Relaxed structures from a DFT study of these cases:
- Mo(CO)6 adsorbed on a full inhibitor layer of trimethoxy(phenyl)silane (bound by SiPh(OMe)3 → SiC9H13O3* + ½ H2; 1.3 per nm²) on bare Mo(110)
- the reaction Mo(CO)6 → Mo(CO)5* + CO* at a full inhibitor layer of trimethoxy(phenyl)silane (bound by SiPh(OMe)3 → SiC9H13O3* + ½ H2; 1.3 per nm²) on bare Mo(110)
- Mo(CO)6 adsorbed on a full inhibitor layer of trimethoxy(phenyl)silane (bound by SiPh(OMe)3 → SiC9H13O3* + ½ H2; 1.3 per nm²), less one molecule per cell, on bare Mo(110)
- the reaction Mo(CO)6 → Mo(CO)5* + CO* at a full inhibitor layer of trimethoxy(phenyl)silane (bound by SiPh(OMe)3 → SiC9H13O3* + ½ H2; 1.3 per nm²), less one molecule per cell, on bare Mo(110)

They can include metastable forms and reference structures, such as a clean host or a free molecule. Learned potentials proposed many of the starting structures, and made any amorphous part.

A slab (C24H26Mo89O12Si2), relaxed in r2SCAN+rVV10 with the first 44 atoms held:
153
Lattice="12.9631 0 0 -6.1003 11.8623 0 0 0 27.5" pbc="T T F"
Mo 6.482 0 6
Mo 9.15 0.539 6
Mo 11.819 1.078 6
Mo 1.525 1.618 6
Mo 4.194 2.157 6
Mo 6.863 2.696 6
Mo 9.532 3.235 6
Mo -0.762 3.774 6
Mo 1.906 4.314 6
Mo 4.575 4.853 6
Mo 7.244 5.392 6
Mo -3.05 5.931 6
Mo -0.381 6.47 6
Mo 2.288 7.01 6
Mo 4.957 7.549 6
Mo 7.625 8.088 6
Mo -2.669 8.627 6
Mo 0 9.166 6
Mo 2.669 9.706 6
Mo 5.338 10.245 6
Mo -4.957 10.784 6
Mo -2.288 11.323 6
Mo 0 0 8.223
Mo 2.669 0.539 8.223
Mo 5.338 1.078 8.223
Mo 8.007 1.618 8.223
Mo 10.676 2.157 8.223
Mo 0.381 2.696 8.223
Mo 3.05 3.235 8.223
Mo 5.719 3.774 8.223
Mo 8.388 4.314 8.223
Mo -1.906 4.853 8.223
Mo 0.763 5.392 8.223
Mo 3.431 5.931 8.223
Mo 6.1 6.47 8.223
Mo 8.769 7.01 8.223
Mo -1.525 7.549 8.223
Mo 1.144 8.088 8.223
Mo 3.813 8.627 8.223
Mo 6.482 9.166 8.223
Mo -3.813 9.706 8.223
Mo -1.144 10.245 8.223
Mo 1.525 10.784 8.223
Mo 4.194 11.323 8.223
Mo 1.532 1.613 10.44
Mo 6.864 2.695 10.449
Mo -0.768 3.775 10.432
Mo 9.915 5.923 10.435
Mo 2.293 6.998 10.44
Mo 7.626 8.08 10.434
Mo 0 9.175 10.432
Mo 5.332 10.259 10.445
Mo -2.289 11.331 10.429
Mo 6.468 0.006 10.468
Mo 9.13 0.53 10.488
Mo 11.813 1.069 10.455
Mo 4.213 2.162 10.479
Mo 9.521 3.239 10.481
Mo 1.913 4.322 10.453
Mo 4.593 4.861 10.492
Mo 7.256 5.383 10.466
Mo -0.391 6.468 10.465
Mo 4.951 7.564 10.462
Mo -2.671 8.629 10.472
Mo 2.672 9.692 10.462
Mo -4.955 10.78 10.465
Mo 0.007 0.067 12.61
Mo 2.632 0.549 12.603
Mo 5.33 1.078 12.56
Mo 10.739 2.172 12.593
Mo 0.391 2.689 12.58
Mo 2.989 3.205 12.603
Mo 8.372 4.308 12.553
Mo 0.773 5.326 12.587
Mo -1.529 7.53 12.562
Mo 3.81 8.625 12.554
Mo -3.812 9.768 12.59
Mo 8.02 1.635 12.684
Mo 5.704 3.754 12.691
Mo -1.881 4.85 12.677
Mo 3.401 5.91 12.658
Mo 6.093 6.449 12.709
Mo 8.758 7.025 12.668
Mo 1.13 8.087 12.66
Mo 6.495 9.164 12.661
Mo -1.143 10.236 12.69
Mo 1.533 10.8 12.709
Mo 4.228 11.339 12.657
C 11.268 0.548 14.411
C 2.467 4.848 14.415
C -0.495 8.5 14.637
C 8.108 8.766 14.626
C 5.755 8.031 14.732
C 1.87 9.203 14.731
H 11 1.56 14.792
H 2.725 3.838 14.803
C 7.593 6.347 14.776
C 8.573 7.398 14.837
C 0.9 8.15 14.846
C 6.712 9.095 14.846
C 0.052 10.907 14.794
H 12.244 0.314 14.879
O -1.901 5.031 14.892
H 1.489 5.094 14.873
O 3.444 5.836 14.908
C 6.155 6.625 14.879
H -1.219 7.721 14.916
H -4.145 9.561 14.905
C -0.937 9.87 14.861
C 1.486 10.614 14.879
O 4.193 11.418 14.908
O 8.292 1.498 15.011
O 5.406 3.873 15.013
H 4.739 8.268 15.048
H 2.883 8.953 15.048
H 5.84 0.03 15.131
H 7.918 5.367 15.119
H 1.176 7.22 15.329
H 6.429 10.024 15.324
H -3.467 7.229 15.381
H -1.861 10.059 15.394
H 7.774 3.41 15.506
Si 4.964 5.406 15.472
Si 2.672 11.837 15.467
H 5.983 1.99 15.551
H 4.238 2.291 15.692
H 9.506 3.044 15.679
C 8.495 2.663 15.835
C 5.232 2.714 15.857
C -1.911 5.18 16.043
H 8.338 2.407 16.882
H 5.368 2.998 16.9
O 8.945 0.144 17.086
O 4.8 5.261 17.092
H 3.689 6.939 17.63
H 4.375 10.69 17.593
H 5.457 7.091 17.827
O -2.039 8.581 17.845
H 2.721 10.058 17.814
O 1.315 5.559 17.873
C 4.605 6.409 17.909
C -1.974 7.443 17.913
C 3.354 10.949 17.89
C 0.177 5.494 17.959
O 7.892 5.299 18.095
C 9.034 5.328 18.105
Mo -1.871 5.393 18.069
C 11.194 3.346 18.246
O 11.257 2.21 18.337
H 4.515 6.075 18.942
H 3.363 11.288 18.925
C -1.786 5.56 20.116
O -1.722 5.644 21.255

A slab (C24H26Mo89O12Si2), relaxed in r2SCAN+rVV10 with the first 44 atoms held:
153
Lattice="12.9631 0 0 -6.1003 11.8623 0 0 0 27.5" pbc="T T F"
Mo 6.482 0 6
Mo 9.15 0.539 6
Mo 11.819 1.078 6
Mo 1.525 1.618 6
Mo 4.194 2.157 6
Mo 6.863 2.696 6
Mo 9.532 3.235 6
Mo -0.762 3.774 6
Mo 1.906 4.314 6
Mo 4.575 4.853 6
Mo 7.244 5.392 6
Mo -3.05 5.931 6
Mo -0.381 6.47 6
Mo 2.288 7.01 6
Mo 4.957 7.549 6
Mo 7.625 8.088 6
Mo -2.669 8.627 6
Mo 0 9.166 6
Mo 2.669 9.706 6
Mo 5.338 10.245 6
Mo -4.957 10.784 6
Mo -2.288 11.323 6
Mo 0 0 8.223
Mo 2.669 0.539 8.223
Mo 5.338 1.078 8.223
Mo 8.007 1.618 8.223
Mo 10.676 2.157 8.223
Mo 0.381 2.696 8.223
Mo 3.05 3.235 8.223
Mo 5.719 3.774 8.223
Mo 8.388 4.314 8.223
Mo -1.906 4.853 8.223
Mo 0.763 5.392 8.223
Mo 3.431 5.931 8.223
Mo 6.1 6.47 8.223
Mo 8.769 7.01 8.223
Mo -1.525 7.549 8.223
Mo 1.144 8.088 8.223
Mo 3.813 8.627 8.223
Mo 6.482 9.166 8.223
Mo -3.813 9.706 8.223
Mo -1.144 10.245 8.223
Mo 1.525 10.784 8.223
Mo 4.194 11.323 8.223
Mo 1.536 1.611 10.44
Mo -0.773 3.78 10.44
Mo 9.913 5.924 10.428
Mo 2.295 6.994 10.445
Mo 7.625 8.081 10.437
Mo 0 9.173 10.434
Mo 5.332 10.26 10.446
Mo -2.288 11.329 10.429
Mo 6.468 0.009 10.467
Mo 9.134 0.534 10.492
Mo 11.816 1.07 10.455
Mo 4.214 2.162 10.474
Mo 6.864 2.696 10.455
Mo 9.513 3.23 10.475
Mo 1.91 4.321 10.455
Mo 4.592 4.86 10.493
Mo 7.256 5.383 10.467
Mo -0.383 6.476 10.461
Mo 4.952 7.565 10.462
Mo -2.669 8.627 10.474
Mo 2.674 9.691 10.46
Mo -4.955 10.777 10.464
Mo 0.007 0.065 12.612
Mo 2.63 0.549 12.596
Mo 5.333 1.077 12.562
Mo 10.739 2.184 12.604
Mo 0.381 2.696 12.586
Mo 2.988 3.209 12.602
Mo 8.395 4.315 12.563
Mo -1.867 4.843 12.597
Mo 0.755 5.328 12.608
Mo -1.535 7.495 12.585
Mo 3.811 8.626 12.558
Mo -3.81 9.763 12.591
Mo 8.024 1.64 12.692
Mo 5.707 3.751 12.691
Mo 3.395 5.909 12.66
Mo 6.085 6.446 12.704
Mo 8.769 7.018 12.678
Mo 1.13 8.094 12.65
Mo 6.494 9.159 12.664
Mo -1.144 10.234 12.681
Mo 1.539 10.81 12.699
Mo 4.231 11.345 12.658
C 11.278 0.564 14.399
C 2.456 4.816 14.388
C -0.502 8.525 14.616
C 8.114 8.742 14.631
C 5.758 8.022 14.736
C 1.862 9.226 14.703
H 11.024 1.583 14.775
H 2.696 3.788 14.752
H 1.466 5.039 14.84
C 7.587 6.325 14.766
C 8.569 7.373 14.847
C 0.893 8.174 14.824
C 6.719 9.08 14.847
C -0.944 9.894 14.849
C 0.044 10.934 14.769
H 12.262 0.333 14.855
C 6.151 6.612 14.869
H -1.223 7.74 14.888
H -4.135 9.533 14.911
C 1.478 10.638 14.86
O 4.216 11.448 14.935
O 8.337 1.501 15.031
O 5.42 3.873 15.013
O 3.41 5.777 14.977
H 2.875 8.982 15.021
H 5.833 0.059 15.104
H 7.908 5.339 15.098
H 4.747 8.261 15.063
H 1.166 7.238 15.296
H 6.441 10.007 15.332
H -3.466 7.186 15.374
H -1.872 10.084 15.375
H 4.274 2.213 15.508
H 9.495 3.152 15.527
Si 4.954 5.409 15.474
Si 2.688 11.819 15.48
H 6.036 2.035 15.676
H 7.741 3.337 15.725
C 5.194 2.707 15.832
C 8.579 2.656 15.86
O -1.226 6.034 16.693
H 8.665 2.35 16.904
H 5.118 2.999 16.88
O 4.796 5.368 17.109
O 2.874 11.831 17.105
O 3.199 8.039 17.333
O 2.33 3.399 17.351
C -0.334 6.068 17.407
H 6.59 6.327 17.57
H 1.189 10.709 17.606
C 1.942 4.35 17.85
C 2.465 7.285 17.775
C 5.9 5.583 17.979
C 1.826 11.504 18.007
H 6.448 4.649 18.149
H 7.302 0.518 18.216
Mo 1.189 6.018 18.791
H 5.519 5.941 18.936
H 2.274 11.165 18.941
C 0.415 7.69 19.69
C -0.001 4.827 19.954
C 2.652 5.855 20.214
O -0.011 8.633 20.175
O -0.662 4.175 20.62
O 3.471 5.744 21.003

A slab (C24H26Mo89O12Si2), relaxed in r2SCAN+rVV10 with the first 44 atoms held:
153
Lattice="12.9631 0 0 -6.1003 11.8623 0 0 0 27.5" pbc="T T F"
Mo 6.482 0 6
Mo 9.15 0.539 6
Mo 11.819 1.078 6
Mo 1.525 1.618 6
Mo 4.194 2.157 6
Mo 6.863 2.696 6
Mo 9.532 3.235 6
Mo -0.762 3.774 6
Mo 1.906 4.314 6
Mo 4.575 4.853 6
Mo 7.244 5.392 6
Mo -3.05 5.931 6
Mo -0.381 6.47 6
Mo 2.288 7.01 6
Mo 4.957 7.549 6
Mo 7.625 8.088 6
Mo -2.669 8.627 6
Mo 0 9.166 6
Mo 2.669 9.706 6
Mo 5.338 10.245 6
Mo -4.957 10.784 6
Mo -2.288 11.323 6
Mo 0 0 8.223
Mo 2.669 0.539 8.223
Mo 5.338 1.078 8.223
Mo 8.007 1.618 8.223
Mo 10.676 2.157 8.223
Mo 0.381 2.696 8.223
Mo 3.05 3.235 8.223
Mo 5.719 3.774 8.223
Mo 8.388 4.314 8.223
Mo -1.906 4.853 8.223
Mo 0.763 5.392 8.223
Mo 3.431 5.931 8.223
Mo 6.1 6.47 8.223
Mo 8.769 7.01 8.223
Mo -1.525 7.549 8.223
Mo 1.144 8.088 8.223
Mo 3.813 8.627 8.223
Mo 6.482 9.166 8.223
Mo -3.813 9.706 8.223
Mo -1.144 10.245 8.223
Mo 1.525 10.784 8.223
Mo 4.194 11.323 8.223
Mo 11.847 1.048 10.421
Mo 1.54 1.599 10.437
Mo 7.233 5.399 10.424
Mo 4.939 7.57 10.45
Mo 7.626 8.084 10.419
Mo 0.02 9.172 10.434
Mo 2.668 9.697 10.429
Mo 5.331 10.255 10.427
Mo -2.279 11.322 10.432
Mo 6.472 0.016 10.484
Mo 9.141 0.531 10.488
Mo 4.216 2.151 10.475
Mo 6.881 2.707 10.474
Mo 9.524 3.241 10.461
Mo -0.773 3.781 10.456
Mo 1.915 4.289 10.456
Mo 4.582 4.862 10.477
Mo -3.055 5.957 10.46
Mo -0.397 6.443 10.51
Mo 2.273 6.964 10.454
Mo -2.642 8.631 10.486
Mo -4.937 10.767 10.457
Mo 3.836 8.613 12.526
Mo 2.648 0.536 12.615
Mo 5.356 1.13 12.564
Mo 10.739 2.073 12.643
Mo 3.024 3.258 12.602
Mo 8.347 4.325 12.613
Mo 3.386 5.92 12.643
Mo 8.687 7.022 12.634
Mo 1.142 8.165 12.594
Mo 6.505 9.17 12.634
Mo -3.832 9.743 12.565
Mo 4.194 11.276 12.64
Mo 6.82 11.843 12.594
Mo 7.992 1.698 12.718
Mo 0.422 2.619 12.668
Mo 5.672 3.78 12.666
Mo -2.024 4.783 12.691
Mo 6.098 6.464 12.677
Mo -1.382 7.653 12.746
Mo -1.182 10.284 12.696
Mo 1.539 10.823 12.734
Mo 0.713 5.349 12.773
C 9.84 3.305 14.008
C 1.401 1.685 14.12
C -0.763 5.614 14.184
O -1.811 6.403 14.345
O 8.552 3.187 14.413
C 2.561 4.875 14.434
C 11.241 0.225 14.45
C 8.052 8.825 14.62
C 5.705 8.066 14.676
C 1.416 9.149 14.674
H 2.839 3.872 14.822
C 7.568 6.412 14.824
C 8.521 7.465 14.825
C 0.177 8.383 14.764
C -1.091 9.091 14.842
C 6.654 9.137 14.817
C 0.113 11.246 14.79
H 12.258 0.04 14.85
O 2.081 1.062 14.935
H 10.911 1.174 14.88
H 1.602 5.119 14.903
O 3.513 5.872 14.878
C 6.137 6.672 14.851
H -4.214 9.628 14.911
C -1.111 10.515 14.928
C 1.413 10.609 14.896
O 4.247 11.034 14.877
H 6.167 0.437 15.047
O 5.475 3.925 14.961
H 4.68 8.297 14.983
Mo -1.023 3.59 15.125
H 2.276 8.626 15.094
H 7.901 5.44 15.178
H -3.485 7.277 15.29
H 0.239 7.44 15.293
H -1.93 8.568 15.282
H 6.359 10.048 15.315
H -1.984 11.027 15.315
H 4.755 2.077 15.541
Si 5.009 5.428 15.479
H 6.537 2.323 15.651
C 5.558 2.766 15.819
Si 2.851 11.262 15.801
O 8.851 0.981 16.108
C -2.229 4.592 16.285
C 0.487 3.882 16.377
C 11.735 2.209 16.531
H 5.446 3.07 16.858
O 9.978 5.161 16.949
H 8.432 2.689 17.133
O 4.841 5.248 17.084
O 3.061 10.335 17.119
O 1.292 4.013 17.2
C 8.496 1.619 17.331
H 5.098 9.96 17.33
O 11.694 1.493 17.445
H 3.317 6.552 17.643
H 7.532 1.257 17.698
H 4.975 7.194 17.814
C 4.347 6.303 17.909
C 4.237 10.285 17.923
H 9.259 1.445 18.091
H 4.463 11.258 18.361
H 4.061 9.564 18.721
H 4.374 5.957 18.941

A slab (C15H13Mo89O9Si), relaxed in r2SCAN+rVV10 with the first 44 atoms held:
127
Lattice="12.9631 0 0 -6.1003 11.8623 0 0 0 25" pbc="T T F"
Mo 6.482 0 6
Mo 9.15 0.539 6
Mo 11.819 1.078 6
Mo 1.525 1.618 6
Mo 4.194 2.157 6
Mo 6.863 2.696 6
Mo 9.532 3.235 6
Mo -0.762 3.774 6
Mo 1.906 4.314 6
Mo 4.575 4.853 6
Mo 7.244 5.392 6
Mo -3.05 5.931 6
Mo -0.381 6.47 6
Mo 2.288 7.01 6
Mo 4.957 7.549 6
Mo 7.625 8.088 6
Mo -2.669 8.627 6
Mo 0 9.166 6
Mo 2.669 9.706 6
Mo 5.338 10.245 6
Mo -4.957 10.784 6
Mo -2.288 11.323 6
Mo 0 0 8.223
Mo 2.669 0.539 8.223
Mo 5.338 1.078 8.223
Mo 8.007 1.618 8.223
Mo 10.676 2.157 8.223
Mo 0.381 2.696 8.223
Mo 3.05 3.235 8.223
Mo 5.719 3.774 8.223
Mo 8.388 4.314 8.223
Mo -1.906 4.853 8.223
Mo 0.763 5.392 8.223
Mo 3.431 5.931 8.223
Mo 6.1 6.47 8.223
Mo 8.769 7.01 8.223
Mo -1.525 7.549 8.223
Mo 1.144 8.088 8.223
Mo 3.813 8.627 8.223
Mo 6.482 9.166 8.223
Mo -3.813 9.706 8.223
Mo -1.144 10.245 8.223
Mo 1.525 10.784 8.223
Mo 4.194 11.323 8.223
Mo 6.449 0.04 10.405
Mo 4.157 2.198 10.426
Mo 6.851 2.704 10.434
Mo 4.985 7.525 10.423
Mo 7.632 8.071 10.435
Mo 2.703 9.674 10.402
Mo 5.348 10.231 10.426
Mo -4.95 10.74 10.418
Mo 9.148 0.535 10.506
Mo 11.786 1.07 10.483
Mo 1.504 1.595 10.458
Mo 9.509 3.217 10.491
Mo -0.782 3.766 10.495
Mo 1.888 4.325 10.455
Mo 4.586 4.864 10.479
Mo 7.273 5.372 10.471
Mo -3.026 5.92 10.464
Mo -0.373 6.498 10.472
Mo 2.291 7.007 10.474
Mo -2.648 8.629 10.481
Mo -0.006 9.171 10.474
Mo -2.292 11.341 10.466
Mo 1.503 10.749 12.507
Mo 2.605 0.568 12.56
Mo 5.32 1.125 12.565
Mo 2.946 3.221 12.594
Mo 8.356 4.292 12.593
Mo -1.881 4.849 12.565
Mo 0.785 5.438 12.65
Mo 3.432 5.871 12.637
Mo -1.441 7.621 12.615
Mo 3.817 8.638 12.576
Mo -3.757 9.736 12.592
Mo 6.822 11.844 12.623
Mo 7.957 1.671 12.707
Mo 10.618 2.097 12.749
Mo 0.353 2.772 12.652
Mo 5.694 3.735 12.664
Mo 6.111 6.446 12.692
Mo 8.779 7.02 12.671
Mo 1.152 8.073 12.725
Mo 6.489 9.118 12.661
Mo -1.203 10.274 12.736
Mo 4.226 11.244 12.705
C 6.678 0.136 13.914
C -0.585 1.248 14.013
C 2.752 9.906 13.983
O -0.675 11.747 14.348
C 2.496 4.823 14.423
O 2.631 8.638 14.396
O -0.888 2.347 14.568
C 8.253 8.609 14.626
C 7.641 6.216 14.737
Mo 8.739 0.13 14.819
H 2.753 3.808 14.804
O 3.506 5.794 14.843
C 8.657 7.232 14.844
C 5.871 7.982 14.826
H 1.545 5.099 14.914
C 6.217 6.564 14.867
C 6.871 8.994 14.853
H -3.959 9.371 14.895
O 5.437 3.84 14.971
H 7.924 5.211 15.062
H 4.871 8.256 15.152
H -3.367 7.005 15.334
H 6.649 9.962 15.285
C 8.777 2.017 15.528
Si 5.005 5.359 15.466
H 4.447 2.111 15.565
H 6.221 2.054 15.637
C 5.347 2.667 15.831
C 4.339 11.707 15.87
O 8.834 3.056 16.041
C 1.614 11.203 16.36
O 5.245 11.517 16.553
H 5.32 2.988 16.869
O 4.805 5.232 17.071
O 0.988 10.741 17.202
H 3.53 6.818 17.533
C 4.46 6.36 17.88
H 5.259 7.106 17.861
H 4.327 6.006 18.9

A slab (C15H13Mo89O9Si), relaxed in r2SCAN+rVV10 with the first 44 atoms held:
127
Lattice="12.9631 0 0 -6.1003 11.8623 0 0 0 25" pbc="T T F"
Mo 6.482 0 6
Mo 9.15 0.539 6
Mo 11.819 1.078 6
Mo 1.525 1.618 6
Mo 4.194 2.157 6
Mo 6.863 2.696 6
Mo 9.532 3.235 6
Mo -0.762 3.774 6
Mo 1.906 4.314 6
Mo 4.575 4.853 6
Mo 7.244 5.392 6
Mo -3.05 5.931 6
Mo -0.381 6.47 6
Mo 2.288 7.01 6
Mo 4.957 7.549 6
Mo 7.625 8.088 6
Mo -2.669 8.627 6
Mo 0 9.166 6
Mo 2.669 9.706 6
Mo 5.338 10.245 6
Mo -4.957 10.784 6
Mo -2.288 11.323 6
Mo 0 0 8.223
Mo 2.669 0.539 8.223
Mo 5.338 1.078 8.223
Mo 8.007 1.618 8.223
Mo 10.676 2.157 8.223
Mo 0.381 2.696 8.223
Mo 3.05 3.235 8.223
Mo 5.719 3.774 8.223
Mo 8.388 4.314 8.223
Mo -1.906 4.853 8.223
Mo 0.763 5.392 8.223
Mo 3.431 5.931 8.223
Mo 6.1 6.47 8.223
Mo 8.769 7.01 8.223
Mo -1.525 7.549 8.223
Mo 1.144 8.088 8.223
Mo 3.813 8.627 8.223
Mo 6.482 9.166 8.223
Mo -3.813 9.706 8.223
Mo -1.144 10.245 8.223
Mo 1.525 10.784 8.223
Mo 4.194 11.323 8.223
Mo 11.853 1.041 10.403
Mo 1.539 1.588 10.426
Mo 4.202 2.151 10.445
Mo 9.499 3.27 10.401
Mo 7.213 5.412 10.423
Mo -3.05 5.934 10.43
Mo 7.62 8.073 10.428
Mo -4.926 10.736 10.439
Mo -2.271 11.312 10.445
Mo 6.507 0.017 10.469
Mo 9.145 0.541 10.474
Mo 6.858 2.706 10.468
Mo -0.756 3.77 10.516
Mo 1.898 4.294 10.459
Mo 4.566 4.868 10.484
Mo -0.393 6.456 10.508
Mo 2.262 6.988 10.496
Mo 4.926 7.565 10.452
Mo -2.666 8.607 10.462
Mo 0.013 9.171 10.481
Mo 2.678 9.72 10.471
Mo 5.332 10.25 10.466
Mo 10.621 2.128 12.505
Mo 2.65 0.528 12.576
Mo 5.328 1.072 12.573
Mo 2.945 3.201 12.59
Mo 5.653 3.74 12.634
Mo 8.383 4.328 12.569
Mo -1.549 7.515 12.649
Mo 1.188 8.217 12.636
Mo 3.807 8.638 12.598
Mo 6.518 9.092 12.643
Mo -3.781 9.747 12.583
Mo -1.119 10.274 12.564
Mo 1.604 10.905 12.632
Mo -6.052 11.85 12.587
Mo 7.952 1.637 12.724
Mo 0.385 2.59 12.703
Mo -1.998 4.859 12.705
Mo 3.394 5.893 12.66
Mo 6.086 6.442 12.681
Mo 8.764 7.002 12.658
Mo 4.204 11.288 12.725
Mo 0.666 5.361 12.864
C 11.88 1.252 13.937
C 9.697 3.333 13.965
C 0.065 6.799 14.037
O 8.44 3.135 14.391
C 2.578 4.706 14.444
O 5.662 11.845 14.356
O -0.273 7.849 14.621
C 8.103 8.732 14.613
C 5.752 7.976 14.722
H 2.913 3.687 14.758
C 7.624 6.319 14.811
C 8.582 7.376 14.845
C 6.705 9.044 14.82
Mo -1.228 3.28 14.869
O 5.515 3.801 14.909
O 3.54 5.714 14.867
C 6.185 6.578 14.855
H -4.155 9.537 14.883
H 1.653 4.89 15.001
H 4.729 8.206 15.036
H 7.95 5.34 15.151
H 6.408 10.004 15.222
H -3.43 7.222 15.34
H 4.845 1.904 15.395
Si 5.057 5.3 15.451
H 6.601 2.196 15.618
C 5.603 2.611 15.742
C 0.476 2.835 15.852
C -1.498 4.995 15.903
C 10.718 2.26 16.257
O 1.392 2.508 16.472
O -1.694 5.929 16.55
H 5.422 2.884 16.779
O 10.097 1.652 17.004
O 4.91 5.103 17.055
H 3.556 6.541 17.715
H 5.275 7.005 17.825
C 4.565 6.18 17.928
H 4.602 5.804 18.948

A slab (C15H13Mo89O9Si), relaxed in r2SCAN+rVV10 with the first 44 atoms held:
127
Lattice="12.9631 0 0 -6.1003 11.8623 0 0 0 25" pbc="T T F"
Mo 6.482 0 6
Mo 9.15 0.539 6
Mo 11.819 1.078 6
Mo 1.525 1.618 6
Mo 4.194 2.157 6
Mo 6.863 2.696 6
Mo 9.532 3.235 6
Mo -0.762 3.774 6
Mo 1.906 4.314 6
Mo 4.575 4.853 6
Mo 7.244 5.392 6
Mo -3.05 5.931 6
Mo -0.381 6.47 6
Mo 2.288 7.01 6
Mo 4.957 7.549 6
Mo 7.625 8.088 6
Mo -2.669 8.627 6
Mo 0 9.166 6
Mo 2.669 9.706 6
Mo 5.338 10.245 6
Mo -4.957 10.784 6
Mo -2.288 11.323 6
Mo 0 0 8.223
Mo 2.669 0.539 8.223
Mo 5.338 1.078 8.223
Mo 8.007 1.618 8.223
Mo 10.676 2.157 8.223
Mo 0.381 2.696 8.223
Mo 3.05 3.235 8.223
Mo 5.719 3.774 8.223
Mo 8.388 4.314 8.223
Mo -1.906 4.853 8.223
Mo 0.763 5.392 8.223
Mo 3.431 5.931 8.223
Mo 6.1 6.47 8.223
Mo 8.769 7.01 8.223
Mo -1.525 7.549 8.223
Mo 1.144 8.088 8.223
Mo 3.813 8.627 8.223
Mo 6.482 9.166 8.223
Mo -3.813 9.706 8.223
Mo -1.144 10.245 8.223
Mo 1.525 10.784 8.223
Mo 4.194 11.323 8.223
Mo 11.853 1.04 10.402
Mo 1.539 1.587 10.425
Mo 4.202 2.15 10.444
Mo 9.499 3.27 10.4
Mo 7.213 5.413 10.423
Mo -3.049 5.933 10.429
Mo 7.62 8.074 10.427
Mo -4.926 10.736 10.439
Mo -2.27 11.312 10.444
Mo 6.508 0.018 10.47
Mo 9.146 0.542 10.474
Mo 6.858 2.706 10.467
Mo -0.757 3.769 10.516
Mo 1.898 4.293 10.459
Mo 4.566 4.868 10.485
Mo -0.392 6.455 10.509
Mo 2.262 6.986 10.497
Mo 4.925 7.565 10.452
Mo -2.666 8.607 10.461
Mo 0.014 9.17 10.483
Mo 2.678 9.719 10.472
Mo 5.332 10.25 10.466
Mo 10.619 2.129 12.506
Mo 2.649 0.526 12.577
Mo 5.329 1.074 12.572
Mo 2.946 3.198 12.588
Mo 5.653 3.743 12.632
Mo 8.38 4.328 12.568
Mo -1.549 7.512 12.648
Mo 1.185 8.216 12.641
Mo 3.803 8.636 12.597
Mo 6.517 9.092 12.642
Mo -3.779 9.746 12.582
Mo -1.12 10.274 12.563
Mo 1.605 10.909 12.633
Mo -6.05 11.848 12.588
Mo 7.951 1.637 12.728
Mo 0.383 2.585 12.704
Mo -2 4.857 12.705
Mo 3.393 5.892 12.664
Mo 6.085 6.446 12.678
Mo 8.767 7.003 12.655
Mo 4.203 11.287 12.726
Mo 0.667 5.355 12.863
C 11.87 1.245 13.937
C 9.687 3.322 13.963
C 0.069 6.792 14.035
O 8.428 3.136 14.394
C 2.577 4.694 14.44
O 5.659 11.838 14.356
O -0.265 7.849 14.611
C 8.113 8.729 14.61
H 2.91 3.671 14.746
C 5.763 7.976 14.73
C 7.633 6.315 14.798
C 6.195 6.577 14.849
C 8.592 7.373 14.84
C 6.716 9.043 14.822
Mo -1.232 3.275 14.871
O 5.504 3.816 14.9
O 3.529 5.697 14.89
H -4.144 9.534 14.879
H 1.649 4.87 14.996
H 7.959 5.333 15.132
H 4.743 8.204 15.052
H 6.421 10.003 15.226
H 4.883 1.886 15.309
H -3.421 7.217 15.335
Si 5.051 5.323 15.458
H 6.584 2.263 15.734
C 5.56 2.631 15.737
C 0.473 2.835 15.852
C -1.516 4.988 15.903
C 10.719 2.261 16.266
O 1.391 2.512 16.471
O -1.728 5.915 16.555
H 5.232 2.884 16.745
O 10.101 1.666 17.026
O 4.878 5.222 17.067
H 6.604 6.218 17.692
C 5.957 5.388 17.988
H 6.558 4.476 18.05
H 5.529 5.599 18.966
